Relaxed structures from a DFT study of these cases:
- the reaction O-H* + Hf(MeCp)2Me(OMe) → O-Hf(MeCp)2(OMe)* + CH4 (Hf(MeCp)2Me(OMe) = methoxo(methyl)bis(methylcyclopentadienyl)hafnium) on amorphous SiO2 with 4.1 OH per nm²
- the reaction O-H* + Hf(MeCp)2Me(OMe) → O-Hf(MeCp)2Me* + MeOH (Hf(MeCp)2Me(OMe) = methoxo(methyl)bis(methylcyclopentadienyl)hafnium) on amorphous SiO2 with 4.1 OH per nm²
- methoxo(methyl)bis(methylcyclopentadienyl)hafnium adsorbed on amorphous SiO2 with 4.1 OH per nm²

They can include metastable forms and reference structures, such as a clean host or a free molecule. Learned potentials proposed many of the starting structures, and made any amorphous part.

A slab (C14H32HfO61Si29), relaxed in r2SCAN+rVV10 with the first 34 atoms held:
137
Lattice="12.0481 0 0 -0.1842 12.0409 0 0 0 32.5" pbc="T T F"
H 6.495 8.504 6
H 1.397 2.37 6.221
H 5.891 4.253 6.189
H 11.44 11.547 6.236
O 0.269 11.59 6.618
O 0.771 2.226 6.933
O 8.161 3.645 7.092
H 10.634 4.226 7.212
Si 6.606 3.958 7.436
Si 6.571 8.685 7.449
Si 0.771 0.764 7.654
O 7.192 10.182 7.744
H 2.94 4.14 7.884
Si 9.444 3.98 8.027
O 5.941 2.668 8.148
O 7.549 7.546 8.092
O 5.076 8.57 8.086
O 2.237 0.405 8.21
O 6.488 5.182 8.481
O 9.145 0.083 8.704
O 11.695 0.874 8.784
O 9.067 5.368 8.81
O 3.884 10.753 8.875
O 9.703 2.679 8.951
Si 7.654 6.183 8.968
Si 7.948 10.878 9
Si 3.326 0.06 9.346
Si 10.2 1.178 9.301
Si 4.285 9.267 9.312
O 8.806 9.659 9.647
O 2.968 8.441 9.835
O 6.863 11.426 10.101
O 5.329 9.28 10.562
O 2.308 11.819 10.685
Si 2.999 4.291 9.329
O 2.989 5.885 9.478
O 4.473 1.163 9.663
Si 5.362 2.519 9.671
O 4.368 3.742 9.99
O 1.782 3.573 10.132
O 7.319 6.42 10.536
Si 2.841 7.026 10.58
O 6.519 2.646 10.82
O 10.353 1.092 10.901
Si 9.202 9.471 11.212
O 1.398 6.818 11.29
O 10.697 9.981 11.469
O 11.723 3.263 11.589
O 4.129 7.033 11.582
Si 1.291 3.312 11.655
O 8.996 7.96 11.717
Si 7.113 11.49 11.706
O 9.046 3.177 11.795
Si 10.446 2.341 11.935
Si 4.958 8.405 11.912
O 7.966 0.868 12.004
Si 7.607 2.436 12.011
Si 7.652 7.082 11.966
Si 2.014 0.289 12.136
O 8.194 10.369 12.103
O 1.959 1.925 12.212
O 0.338 11.789 12.356
O 6.403 7.996 12.494
O 1.704 4.589 12.598
Si 1.179 6.132 12.75
O 5.883 11.334 12.747
O 3.972 9.271 12.849
Si 11.466 10.542 12.772
O 7.929 6.042 13.168
O 0.304 9.292 13.277
O 2.771 11.645 13.269
O 10.702 1.773 13.42
O 11.72 6.144 13.354
O 7.138 2.732 13.536
O 1.981 7.16 13.733
O 10.417 11.15 13.867
H 3.828 4.341 13.976
H 5.546 4.703 14.048
Si 3.367 10.291 13.954
Si 1.19 8.457 14.357
Si 5.95 11.282 14.4
Si 10.291 0.601 14.459
H 4.373 5.938 14.499
H 2.163 3.032 14.621
C 4.589 4.87 14.551
H 8.007 10.426 14.611
O 8.717 0.808 14.732
H 0.401 3.172 14.735
Si 8.253 6.448 14.724
O 9.705 7.185 14.733
Si 7.423 1.806 14.869
Si 11.205 6.614 14.851
O 2.278 9.52 14.877
O 7.104 10.242 14.893
O 4.561 10.692 14.945
O 6.218 0.734 14.987
H 7.022 8.308 15.139
C 1.324 3.085 15.316
O 7.114 7.372 15.377
O 0.123 7.818 15.394
O 8.395 5.099 15.624
O 11.153 0.696 15.824
H 1.28 2.147 15.878
H 3.877 2.301 15.858
H 9.314 4.937 15.905
O 11.184 5.358 15.871
C 4.654 4.388 15.963
H 7.646 3.655 16.071
H 0.024 4.922 16.067
H 3.25 7.067 16.132
O 7.543 2.69 16.19
O 1.446 4.195 16.184
H 10.965 1.42 16.426
C 4.282 3.109 16.449
H 5.551 6.125 17.011
C 5.173 5.115 17.063
C 2.871 6.923 17.148
H 1.882 7.386 17.215
H 11.311 3.373 17.603
Hf 2.749 4.734 17.625
C 4.562 3.049 17.832
H 3.535 7.488 17.81
H 0.23 2.002 18.201
C 5.121 4.294 18.212
H 4.414 2.192 18.47
C 11.814 2.951 18.476
H -0.076 5.896 18.517
C 0.774 3.906 19.024
C 0.699 5.317 18.999
H 11.045 2.735 19.223
H 5.466 4.563 19.198
C 1.973 3.559 19.692
C 1.82 5.839 19.691
H 2.039 6.884 19.839
H 2.312 2.552 19.884
C 2.607 4.756 20.126
H 3.526 4.819 20.686

A slab (C14H32HfO61Si29), relaxed in r2SCAN+rVV10 with the first 34 atoms held:
137
Lattice="12.0481 0 0 -0.1842 12.0409 0 0 0 32.5" pbc="T T F"
H 6.495 8.504 6
H 1.397 2.37 6.221
H 5.891 4.253 6.189
H 11.44 11.547 6.236
O 0.269 11.59 6.618
O 0.771 2.226 6.933
O 8.161 3.645 7.092
H 10.634 4.226 7.212
Si 6.606 3.958 7.436
Si 6.571 8.685 7.449
Si 0.771 0.764 7.654
O 7.192 10.182 7.744
H 2.94 4.14 7.884
Si 9.444 3.98 8.027
O 5.941 2.668 8.148
O 7.549 7.546 8.092
O 5.076 8.57 8.086
O 2.237 0.405 8.21
O 6.488 5.182 8.481
O 9.145 0.083 8.704
O 11.695 0.874 8.784
O 9.067 5.368 8.81
O 3.884 10.753 8.875
O 9.703 2.679 8.951
Si 7.654 6.183 8.968
Si 7.948 10.878 9
Si 3.326 0.06 9.346
Si 10.2 1.178 9.301
Si 4.285 9.267 9.312
O 8.806 9.659 9.647
O 2.968 8.441 9.835
O 6.863 11.426 10.101
O 5.329 9.28 10.562
O 2.308 11.819 10.685
Si 3.027 4.299 9.33
O 3.032 5.895 9.455
O 4.469 1.163 9.658
Si 5.367 2.509 9.665
O 4.394 3.746 9.993
O 1.819 3.603 10.157
O 7.317 6.42 10.533
Si 2.852 7.019 10.57
O 6.542 2.595 10.79
O 10.359 1.101 10.903
Si 9.195 9.467 11.216
O 1.403 6.779 11.26
O 11.738 3.286 11.536
O 10.67 10.016 11.513
O 4.132 7.028 11.582
Si 1.304 3.323 11.669
O 9.007 7.951 11.707
Si 7.11 11.485 11.702
O 9.047 3.181 11.751
Si 10.462 2.375 11.91
Si 4.969 8.396 11.912
Si 7.625 2.422 11.983
Si 7.665 7.071 11.965
Si 2.003 0.287 12.14
O 7.983 0.847 12.055
O 8.157 10.336 12.102
O 1.959 1.926 12.218
O 0.323 11.808 12.39
O 6.411 7.981 12.496
O 1.693 4.588 12.647
Si 1.164 6.141 12.739
O 5.859 11.329 12.715
Si 11.386 10.618 12.834
O 3.986 9.256 12.858
O 7.953 6.017 13.146
O 11.712 6.165 13.349
O 2.773 11.624 13.252
O 10.725 1.873 13.412
O 0.186 9.367 13.41
O 7.123 2.765 13.48
O 1.952 7.217 13.686
O 10.282 11.284 13.848
H 4.283 3.547 14.033
Si 3.375 10.282 13.95
H 5.579 4.736 14.274
Si 1.151 8.483 14.371
H 8.018 10.365 14.444
Si 5.966 11.277 14.363
Si 10.323 0.751 14.505
H 3.898 5.201 14.559
C 4.618 4.385 14.659
Si 8.295 6.369 14.716
O 9.711 7.179 14.728
O 7.147 10.272 14.849
O 6.253 0.737 14.924
O 8.797 1.127 14.93
Si 7.371 1.9 14.855
H 1.755 3.518 14.908
Si 11.209 6.598 14.866
O 2.284 9.514 14.877
O 4.579 10.698 14.932
H 3.428 1.417 15.137
H 7.038 8.194 15.179
O 7.134 7.256 15.397
O 0.166 7.762 15.435
O 8.587 5.027 15.554
O 11.314 0.738 15.765
C 1.843 2.859 15.761
H 7.958 4.3 15.78
C 2.719 1.75 15.881
O 11.278 5.339 15.875
H 3.322 6.96 15.931
O 4.75 3.988 16.011
H 10.398 4.934 15.985
H 11.794 1.521 16.067
O 7.151 2.926 16.084
H 6.21 3.283 16.165
H 5.01 6.794 16.434
C 4 7.004 16.784
C 1.112 2.966 16.969
C 2.533 1.161 17.154
H 0.384 3.73 17.191
H 3.987 8.033 17.156
H 3.927 11.747 17.215
H 2.301 11.09 17.346
Hf 3.484 3.543 17.498
H 1.383 5.907 17.571
C 2.942 11.925 17.642
C 1.56 1.938 17.835
H 5.33 1.476 17.936
C 3.584 6.061 17.862
C 2.264 5.623 18.131
C 4.95 2.262 18.597
H 3.028 11.912 18.728
H 1.197 1.744 18.834
C 4.427 5.467 18.827
H 5.807 2.862 18.919
H 5.502 5.569 18.863
C 2.292 4.805 19.295
H 4.555 1.765 19.489
C 3.631 4.704 19.719
H 1.439 4.335 19.76
H 3.993 4.133 20.559

A slab (C14H32HfO61Si29), relaxed in r2SCAN+rVV10 with the first 34 atoms held:
137
Lattice="12.0481 0 0 -0.1842 12.0409 0 0 0 32.5" pbc="T T F"
H 6.495 8.504 6
H 1.397 2.37 6.221
H 5.891 4.253 6.189
H 11.44 11.547 6.236
O 0.269 11.59 6.618
O 0.771 2.226 6.933
O 8.161 3.645 7.092
H 10.634 4.226 7.212
Si 6.606 3.958 7.436
Si 6.571 8.685 7.449
Si 0.771 0.764 7.654
O 7.192 10.182 7.744
H 2.94 4.14 7.884
Si 9.444 3.98 8.027
O 5.941 2.668 8.148
O 7.549 7.546 8.092
O 5.076 8.57 8.086
O 2.237 0.405 8.21
O 6.488 5.182 8.481
O 9.145 0.083 8.704
O 11.695 0.874 8.784
O 9.067 5.368 8.81
O 3.884 10.753 8.875
O 9.703 2.679 8.951
Si 7.654 6.183 8.968
Si 7.948 10.878 9
Si 3.326 0.06 9.346
Si 10.2 1.178 9.301
Si 4.285 9.267 9.312
O 8.806 9.659 9.647
O 2.968 8.441 9.835
O 6.863 11.426 10.101
O 5.329 9.28 10.562
O 2.308 11.819 10.685
Si 3.016 4.295 9.329
O 3.017 5.891 9.457
O 4.471 1.164 9.66
Si 5.365 2.515 9.669
O 4.384 3.747 9.989
O 1.807 3.592 10.151
O 7.318 6.419 10.535
Si 2.853 7.019 10.569
O 6.526 2.622 10.809
O 10.352 1.098 10.902
Si 9.197 9.471 11.215
O 1.409 6.788 11.271
O 11.728 3.284 11.543
O 10.683 9.994 11.503
O 4.134 7.028 11.578
Si 1.297 3.313 11.666
O 9.001 7.957 11.713
Si 7.111 11.489 11.705
O 9.039 3.186 11.767
Si 10.451 2.372 11.907
Si 4.962 8.4 11.911
O 7.968 0.862 12.031
Si 7.61 2.434 12.004
Si 7.655 7.08 11.964
Si 2.007 0.283 12.141
O 8.178 10.357 12.102
O 1.944 1.916 12.213
O 0.334 11.782 12.379
O 6.407 7.994 12.492
O 1.692 4.576 12.637
Si 1.179 6.125 12.739
O 5.869 11.326 12.73
Si 11.422 10.574 12.818
O 3.973 9.259 12.851
O 7.938 6.042 13.164
O 11.711 6.156 13.326
O 2.765 11.626 13.27
O 10.719 1.842 13.399
O 0.224 9.316 13.373
O 7.132 2.752 13.518
O 1.967 7.178 13.708
O 10.357 11.226 13.875
H 4.092 5.152 13.962
Si 3.368 10.276 13.955
Si 1.17 8.451 14.37
Si 5.958 11.273 14.38
Si 10.315 0.702 14.473
H 8.025 10.427 14.573
Si 8.247 6.442 14.722
O 9.705 7.18 14.748
O 8.754 0.93 14.81
Si 11.197 6.595 14.825
Si 7.399 1.846 14.868
O 2.283 9.497 14.884
O 7.125 10.251 14.871
O 4.568 10.689 14.939
O 6.233 0.726 14.957
H 3.984 2.031 15.007
C 4.273 4.955 15.023
H 5.265 4.507 15.109
H 7.025 8.303 15.154
O 7.109 7.363 15.375
O 0.155 7.74 15.423
C 3.232 2.63 15.5
H 4.287 5.911 15.546
C 3.23 4.044 15.58
O 8.379 5.083 15.61
O 11.229 0.874 15.79
H 11.903 1.563 15.767
O 11.117 5.287 15.791
H 11.9 4.722 15.877
H 9.296 4.906 15.887
C 2.066 2.135 16.138
H 7.572 3.702 16.05
O 7.307 2.765 16.169
H 1.821 1.091 16.267
C 2.091 4.42 16.323
C 1.364 3.238 16.675
H 1.868 5.427 16.651
H 4.508 0.296 16.986
H 0.495 3.192 17.318
H 6.269 5.844 17.437
C 4.403 0.776 17.947
Hf 3.528 3.099 17.986
O 4.828 4.504 18.019
H 6.36 1.807 18.196
H 6.862 4.426 18.329
C 6.041 5.149 18.251
H 2.334 0.223 18.579
C 5.389 1.556 18.598
C 3.261 0.739 18.783
H 1.781 5.001 19.134
H 5.994 5.718 19.186
C 2.138 4.031 19.497
H 1.256 3.433 19.746
C 4.865 2.008 19.833
C 3.546 1.502 19.938
H 6.502 3.247 20.443
H 2.668 4.216 20.437
H 2.872 1.676 20.763
C 5.571 2.849 20.846
H 4.957 3.691 21.173
H 5.817 2.26 21.733

A slab (C14H32HfO61Si29), relaxed in r2SCAN+rVV10 with the first 34 atoms held:
137
Lattice="12.0481 0 0 -0.1842 12.0409 0 0 0 32.5" pbc="T T F"
H 6.495 8.504 6
H 1.397 2.37 6.221
H 5.891 4.253 6.189
H 11.44 11.547 6.236
O 0.269 11.59 6.618
O 0.771 2.226 6.933
O 8.161 3.645 7.092
H 10.634 4.226 7.212
Si 6.606 3.958 7.436
Si 6.571 8.685 7.449
Si 0.771 0.764 7.654
O 7.192 10.182 7.744
H 2.94 4.14 7.884
Si 9.444 3.98 8.027
O 5.941 2.668 8.148
O 7.549 7.546 8.092
O 5.076 8.57 8.086
O 2.237 0.405 8.21
O 6.488 5.182 8.481
O 9.145 0.083 8.704
O 11.695 0.874 8.784
O 9.067 5.368 8.81
O 3.884 10.753 8.875
O 9.703 2.679 8.951
Si 7.654 6.183 8.968
Si 7.948 10.878 9
Si 3.326 0.06 9.346
Si 10.2 1.178 9.301
Si 4.285 9.267 9.312
O 8.806 9.659 9.647
O 2.968 8.441 9.835
O 6.863 11.426 10.101
O 5.329 9.28 10.562
O 2.308 11.819 10.685
Si 3.016 4.295 9.329
O 3.017 5.891 9.456
O 4.471 1.164 9.66
Si 5.365 2.515 9.669
O 4.385 3.748 9.989
O 1.808 3.592 10.153
O 7.318 6.419 10.535
Si 2.852 7.019 10.569
O 6.526 2.621 10.81
O 10.352 1.099 10.902
Si 9.197 9.471 11.215
O 1.408 6.786 11.27
O 11.729 3.285 11.543
O 10.683 9.994 11.503
O 4.134 7.027 11.577
Si 1.297 3.313 11.668
O 9 7.957 11.713
Si 7.11 11.489 11.704
O 9.038 3.186 11.766
Si 10.45 2.373 11.906
Si 4.962 8.4 11.91
O 7.968 0.861 12.033
Si 7.61 2.433 12.005
Si 7.655 7.081 11.964
Si 2.008 0.283 12.141
O 8.177 10.357 12.102
O 1.944 1.915 12.214
O 0.334 11.782 12.379
O 6.406 7.994 12.492
O 1.692 4.576 12.638
Si 1.179 6.125 12.739
O 5.868 11.324 12.729
Si 11.421 10.575 12.818
O 3.972 9.258 12.851
O 7.938 6.042 13.163
O 11.71 6.156 13.325
O 2.764 11.626 13.27
O 10.718 1.844 13.399
O 0.222 9.317 13.375
O 7.133 2.752 13.52
O 1.966 7.179 13.707
O 10.356 11.228 13.875
H 4.102 5.216 13.976
Si 3.367 10.276 13.955
Si 1.169 8.451 14.371
Si 5.959 11.271 14.378
Si 10.317 0.704 14.473
H 8.026 10.423 14.566
Si 8.246 6.442 14.722
O 9.703 7.181 14.748
O 8.757 0.934 14.816
Si 11.196 6.595 14.824
Si 7.399 1.846 14.87
O 2.282 9.498 14.884
O 7.126 10.249 14.868
O 4.569 10.687 14.937
O 6.236 0.724 14.954
H 4.016 2.068 14.987
C 4.285 4.995 15.032
H 5.278 4.547 15.107
H 7.023 8.302 15.153
O 7.108 7.362 15.375
O 0.154 7.739 15.423
C 3.255 2.659 15.477
C 3.244 4.072 15.57
O 8.377 5.083 15.609
H 4.3 5.94 15.576
O 11.239 0.876 15.785
H 11.904 1.575 15.758
O 11.114 5.285 15.788
H 11.894 4.715 15.861
H 9.294 4.904 15.885
C 2.086 2.151 16.099
H 7.565 3.701 16.054
H 1.845 1.104 16.214
O 7.3 2.765 16.171
C 2.096 4.433 16.306
C 1.371 3.245 16.638
H 1.861 5.436 16.638
H 4.54 0.313 16.969
H 0.498 3.187 17.275
H 6.29 5.839 17.453
C 4.412 0.785 17.93
Hf 3.53 3.108 17.967
O 4.837 4.505 18.018
H 6.36 1.818 18.23
C 6.05 5.145 18.264
H 6.866 4.419 18.352
H 2.332 0.219 18.512
C 5.381 1.562 18.609
C 3.251 0.739 18.739
H 1.786 5.016 19.109
H 5.994 5.715 19.198
C 2.129 4.04 19.468
H 1.239 3.447 19.699
C 4.827 2.004 19.835
C 3.507 1.495 19.906
H 2.645 4.214 20.419
H 6.426 3.275 20.482
H 2.815 1.662 20.716
C 5.51 2.834 20.872
H 4.87 3.644 21.228
H 5.776 2.223 21.738

A slab (C14H32HfO61Si29), relaxed in r2SCAN+rVV10 with the first 34 atoms held:
137
Lattice="12.0481 0 0 -0.1842 12.0409 0 0 0 32.5" pbc="T T F"
H 6.495 8.504 6
H 1.397 2.37 6.221
H 5.891 4.253 6.189
H 11.44 11.547 6.236
O 0.269 11.59 6.618
O 0.771 2.226 6.933
O 8.161 3.645 7.092
H 10.634 4.226 7.212
Si 6.606 3.958 7.436
Si 6.571 8.685 7.449
Si 0.771 0.764 7.654
O 7.192 10.182 7.744
H 2.94 4.14 7.884
Si 9.444 3.98 8.027
O 5.941 2.668 8.148
O 7.549 7.546 8.092
O 5.076 8.57 8.086
O 2.237 0.405 8.21
O 6.488 5.182 8.481
O 9.145 0.083 8.704
O 11.695 0.874 8.784
O 9.067 5.368 8.81
O 3.884 10.753 8.875
O 9.703 2.679 8.951
Si 7.654 6.183 8.968
Si 7.948 10.878 9
Si 3.326 0.06 9.346
Si 10.2 1.178 9.301
Si 4.285 9.267 9.312
O 8.806 9.659 9.647
O 2.968 8.441 9.835
O 6.863 11.426 10.101
O 5.329 9.28 10.562
O 2.308 11.819 10.685
Si 2.999 4.291 9.33
O 2.987 5.884 9.48
O 4.473 1.164 9.663
Si 5.362 2.519 9.671
O 4.368 3.742 9.99
O 1.781 3.572 10.131
O 7.319 6.419 10.536
Si 2.84 7.026 10.581
O 6.519 2.646 10.82
O 10.353 1.09 10.901
Si 9.201 9.47 11.212
O 1.397 6.821 11.292
O 10.696 9.98 11.468
O 11.722 3.261 11.589
O 4.128 7.034 11.584
Si 1.29 3.312 11.655
O 8.996 7.959 11.717
Si 7.113 11.49 11.706
O 9.046 3.176 11.798
Si 10.446 2.338 11.936
Si 4.958 8.405 11.913
O 7.967 0.868 12.002
Si 7.607 2.435 12.011
Si 7.652 7.081 11.967
Si 2.014 0.29 12.136
O 8.192 10.367 12.104
O 1.959 1.925 12.212
O 0.338 11.789 12.353
O 6.403 7.995 12.494
O 1.701 4.59 12.597
O 5.882 11.337 12.747
Si 1.177 6.132 12.751
Si 11.469 10.54 12.77
O 3.973 9.272 12.85
O 7.929 6.042 13.17
O 0.309 9.291 13.27
O 2.77 11.646 13.269
O 10.705 1.767 13.419
O 11.719 6.146 13.356
O 7.137 2.729 13.536
O 1.981 7.159 13.734
O 10.421 11.145 13.868
H 3.809 4.366 13.951
H 5.533 4.703 14.003
Si 3.367 10.292 13.955
Si 1.191 8.457 14.355
Si 5.95 11.281 14.4
Si 10.292 0.595 14.459
C 4.585 4.877 14.52
H 4.383 5.949 14.483
H 2.134 3.027 14.615
H 8.002 10.406 14.588
O 8.717 0.8 14.726
H 0.375 3.198 14.737
Si 8.252 6.453 14.725
O 9.703 7.191 14.733
Si 7.427 1.802 14.869
Si 11.203 6.619 14.853
O 2.278 9.521 14.877
O 7.102 10.237 14.888
O 4.559 10.696 14.945
O 6.221 0.731 14.992
H 7.016 8.313 15.137
C 1.3 3.099 15.315
O 7.112 7.377 15.376
O 0.122 7.824 15.393
O 8.394 5.106 15.63
O 11.148 0.694 15.827
H 3.849 2.307 15.805
H 1.241 2.166 15.884
C 4.66 4.378 15.926
H 9.311 4.951 15.919
O 11.183 5.367 15.877
H 7.652 3.653 16.069
H 0.027 4.933 16.073
H 3.305 7.067 16.104
O 7.561 2.686 16.188
O 1.445 4.213 16.174
H 10.938 1.406 16.435
C 4.273 3.101 16.401
C 5.2 5.086 17.03
H 5.592 6.09 16.987
C 2.916 6.926 17.118
H 1.93 7.398 17.176
H 11.337 3.359 17.637
Hf 2.773 4.74 17.599
C 4.562 3.021 17.781
H 3.577 7.487 17.785
H 0.294 2.004 18.204
C 5.143 4.252 18.17
H 4.407 2.159 18.41
C 11.866 2.942 18.497
H -0.062 5.887 18.501
C 0.818 3.916 19.027
C 0.725 5.326 18.984
H 5.5 4.504 19.157
H 11.119 2.707 19.26
C 2.028 3.594 19.687
C 1.846 5.871 19.655
H 2.054 6.921 19.784
H 2.383 2.594 19.889
C 2.652 4.804 20.095
H 3.575 4.888 20.647

A slab (C14H32HfO61Si29), relaxed in r2SCAN+rVV10 with the first 34 atoms held:
137
Lattice="12.0481 0 0 -0.1842 12.0409 0 0 0 32.5" pbc="T T F"
H 6.495 8.504 6
H 1.397 2.37 6.221
H 5.891 4.253 6.189
H 11.44 11.547 6.236
O 0.269 11.59 6.618
O 0.771 2.226 6.933
O 8.161 3.645 7.092
H 10.634 4.226 7.212
Si 6.606 3.958 7.436
Si 6.571 8.685 7.449
Si 0.771 0.764 7.654
O 7.192 10.182 7.744
H 2.94 4.14 7.884
Si 9.444 3.98 8.027
O 5.941 2.668 8.148
O 7.549 7.546 8.092
O 5.076 8.57 8.086
O 2.237 0.405 8.21
O 6.488 5.182 8.481
O 9.145 0.083 8.704
O 11.695 0.874 8.784
O 9.067 5.368 8.81
O 3.884 10.753 8.875
O 9.703 2.679 8.951
Si 7.654 6.183 8.968
Si 7.948 10.878 9
Si 3.326 0.06 9.346
Si 10.2 1.178 9.301
Si 4.285 9.267 9.312
O 8.806 9.659 9.647
O 2.968 8.441 9.835
O 6.863 11.426 10.101
O 5.329 9.28 10.562
O 2.308 11.819 10.685
Si 3.019 4.292 9.329
O 3.017 5.889 9.456
O 4.471 1.164 9.661
Si 5.37 2.513 9.673
O 4.387 3.745 9.991
O 1.809 3.592 10.155
O 7.319 6.414 10.537
Si 2.855 7.018 10.566
O 6.528 2.621 10.819
O 10.358 1.091 10.902
Si 9.2 9.468 11.212
O 1.406 6.788 11.263
O 10.691 9.984 11.484
O 11.73 3.269 11.554
O 4.134 7.025 11.576
Si 1.296 3.306 11.666
O 9.004 7.952 11.707
Si 7.114 11.486 11.705
O 9.049 3.177 11.773
Si 10.453 2.353 11.923
Si 4.96 8.4 11.908
O 7.978 0.856 12.027
Si 7.619 2.427 12.012
Si 7.654 7.083 11.963
Si 2.011 0.278 12.143
O 8.18 10.352 12.098
O 1.953 1.915 12.222
O 0.338 11.775 12.374
O 6.407 8.001 12.483
O 1.678 4.576 12.641
Si 1.166 6.129 12.726
O 5.871 11.332 12.731
O 3.963 9.252 12.845
Si 11.426 10.562 12.801
O 7.928 6.062 13.18
O 11.695 6.153 13.314
O 2.775 11.625 13.267
O 10.724 1.827 13.418
O 0.229 9.299 13.35
O 7.162 2.743 13.531
O 1.955 7.165 13.71
H 4.148 3.905 13.939
O 10.352 11.199 13.851
Si 3.372 10.274 13.953
H 4.216 5.648 14.294
H 5.685 4.66 14.391
Si 1.165 8.449 14.366
Si 5.962 11.289 14.383
Si 10.336 0.664 14.481
C 4.608 4.666 14.587
H 8.048 10.504 14.633
Si 8.205 6.518 14.733
O 9.683 7.226 14.741
O 8.771 0.9 14.813
Si 11.163 6.616 14.8
Si 7.429 1.839 14.885
O 2.277 9.497 14.875
O 7.141 10.278 14.871
O 4.582 10.671 14.929
O 6.241 0.739 14.964
H 3.11 1.801 14.984
H 1.457 3.884 15.006
H 7.048 8.44 15.105
O 7.088 7.495 15.329
O 0.139 7.739 15.411
H 11.663 4.563 15.627
O 8.266 5.197 15.677
O 11.29 0.701 15.77
C 2.453 2.07 15.8
C 1.56 3.172 15.814
O 11.06 5.301 15.764
O 4.357 4.408 15.93
H 9.171 4.97 15.944
H 3.367 7.14 16.01
H 11.704 1.504 16.106
H 7.484 3.716 16.074
O 7.426 2.75 16.189
H 4.995 7.11 16.677
H 4.007 0.019 16.925
C 3.946 7.261 16.927
C 2.377 1.408 17.044
C 0.922 3.192 17.086
H 2.23 11.326 17.103
H 3.821 8.296 17.261
C 3.041 0.127 17.414
Hf 3.326 3.824 17.448
H 0.216 3.92 17.454
H 5.23 1.774 17.688
H 1.29 6.238 17.683
C 1.447 2.118 17.843
C 3.494 6.307 17.98
C 2.16 5.89 18.223
C 4.854 2.503 18.412
H 3.19 0.052 18.49
H 5.714 3.098 18.734
H 1.167 1.862 18.855
C 4.315 5.633 18.906
H 5.393 5.696 18.944
H 4.497 1.95 19.287
C 2.161 5.013 19.344
H 1.295 4.544 19.785
C 3.494 4.843 19.755
H 3.839 4.211 20.558

A slab (C13H28HfO60Si29), relaxed in r2SCAN+rVV10 with the first 34 atoms held:
131
Lattice="12.0481 0 0 -0.1842 12.0409 0 0 0 32.5" pbc="T T F"
H 6.495 8.504 6
H 1.397 2.37 6.221
H 5.891 4.253 6.189
H 11.44 11.547 6.236
O 0.269 11.59 6.618
O 0.771 2.226 6.933
O 8.161 3.645 7.092
H 10.634 4.226 7.212
Si 6.606 3.958 7.436
Si 6.571 8.685 7.449
Si 0.771 0.764 7.654
O 7.192 10.182 7.744
H 2.94 4.14 7.884
Si 9.444 3.98 8.027
O 5.941 2.668 8.148
O 7.549 7.546 8.092
O 5.076 8.57 8.086
O 2.237 0.405 8.21
O 6.488 5.182 8.481
O 9.145 0.083 8.704
O 11.695 0.874 8.784
O 9.067 5.368 8.81
O 3.884 10.753 8.875
O 9.703 2.679 8.951
Si 7.654 6.183 8.968
Si 7.948 10.878 9
Si 3.326 0.06 9.346
Si 10.2 1.178 9.301
Si 4.285 9.267 9.312
O 8.806 9.659 9.647
O 2.968 8.441 9.835
O 6.863 11.426 10.101
O 5.329 9.28 10.562
O 2.308 11.819 10.685
Si 3.027 4.299 9.329
O 3.037 5.895 9.452
O 4.469 1.162 9.658
Si 5.364 2.509 9.661
O 4.394 3.746 9.993
O 1.819 3.598 10.152
O 7.318 6.423 10.533
Si 2.851 7.018 10.568
O 6.547 2.592 10.775
O 10.356 1.101 10.904
Si 9.195 9.475 11.219
O 1.402 6.773 11.255
O 11.743 3.287 11.536
O 10.662 10.031 11.536
O 4.131 7.031 11.58
O 9.046 3.185 11.737
Si 1.311 3.327 11.668
O 9.005 7.959 11.712
Si 7.104 11.488 11.702
Si 10.462 2.383 11.902
Si 4.962 8.399 11.913
Si 7.624 2.427 11.972
Si 7.662 7.079 11.963
Si 2.003 0.287 12.141
O 7.973 0.851 12.066
O 8.157 10.344 12.105
O 1.955 1.922 12.213
O 0.324 11.807 12.405
O 6.407 7.982 12.5
O 1.705 4.588 12.637
Si 1.18 6.137 12.741
O 5.85 11.312 12.704
O 3.98 9.261 12.857
Si 11.374 10.634 12.859
O 7.957 6.026 13.146
O 2.772 11.634 13.264
O 10.707 1.887 13.41
O 11.729 6.142 13.359
O 7.103 2.799 13.451
O 0.147 9.38 13.463
O 1.95 7.246 13.662
H 5.724 4.749 13.896
O 10.276 11.321 13.875
H 4.262 2.496 14.007
Si 3.371 10.284 13.956
Si 1.145 8.482 14.381
H 8.009 10.357 14.406
Si 5.962 11.272 14.352
Si 10.265 0.789 14.509
C 4.844 4.593 14.502
C 4.082 3.404 14.564
Si 8.313 6.36 14.712
Si 7.306 1.959 14.85
O 9.738 7.141 14.751
O 7.15 10.271 14.839
O 6.255 0.736 14.88
O 8.762 1.217 14.949
Si 11.24 6.557 14.88
O 2.28 9.515 14.881
O 4.581 10.69 14.935
H 1.066 2.905 15.005
H 7.08 8.2 15.172
C 4.286 5.519 15.405
O 7.165 7.264 15.408
O 0.185 7.729 15.45
C 3.013 3.601 15.475
O 8.565 5.001 15.544
H 2.148 1.634 15.577
H 4.652 6.518 15.579
C 1.869 2.679 15.712
H 7.895 4.301 15.732
O 11.251 0.798 15.789
O 11.302 5.285 15.876
O 6.961 2.98 16.033
C 3.157 4.904 16.011
H 10.423 4.888 15.993
H 11.298 1.592 16.325
H 4.128 1.116 16.468
H 1.466 2.8 16.719
H 2.483 5.36 16.723
Hf 5.195 3.708 16.826
C 4.372 1.695 17.361
H 5.356 7.58 17.392
H 7.364 5.806 17.773
H 5.145 1.141 17.907
H 3.708 7.107 17.853
H 3.483 1.71 17.999
C 6.572 5.242 18.243
C 4.756 7.089 18.157
C 5.247 5.706 18.429
H 7.562 3.323 18.803
C 6.679 3.944 18.808
C 4.524 4.659 19.054
H 4.836 7.687 19.07
C 5.415 3.586 19.312
H 3.478 4.693 19.324
H 5.159 2.654 19.787
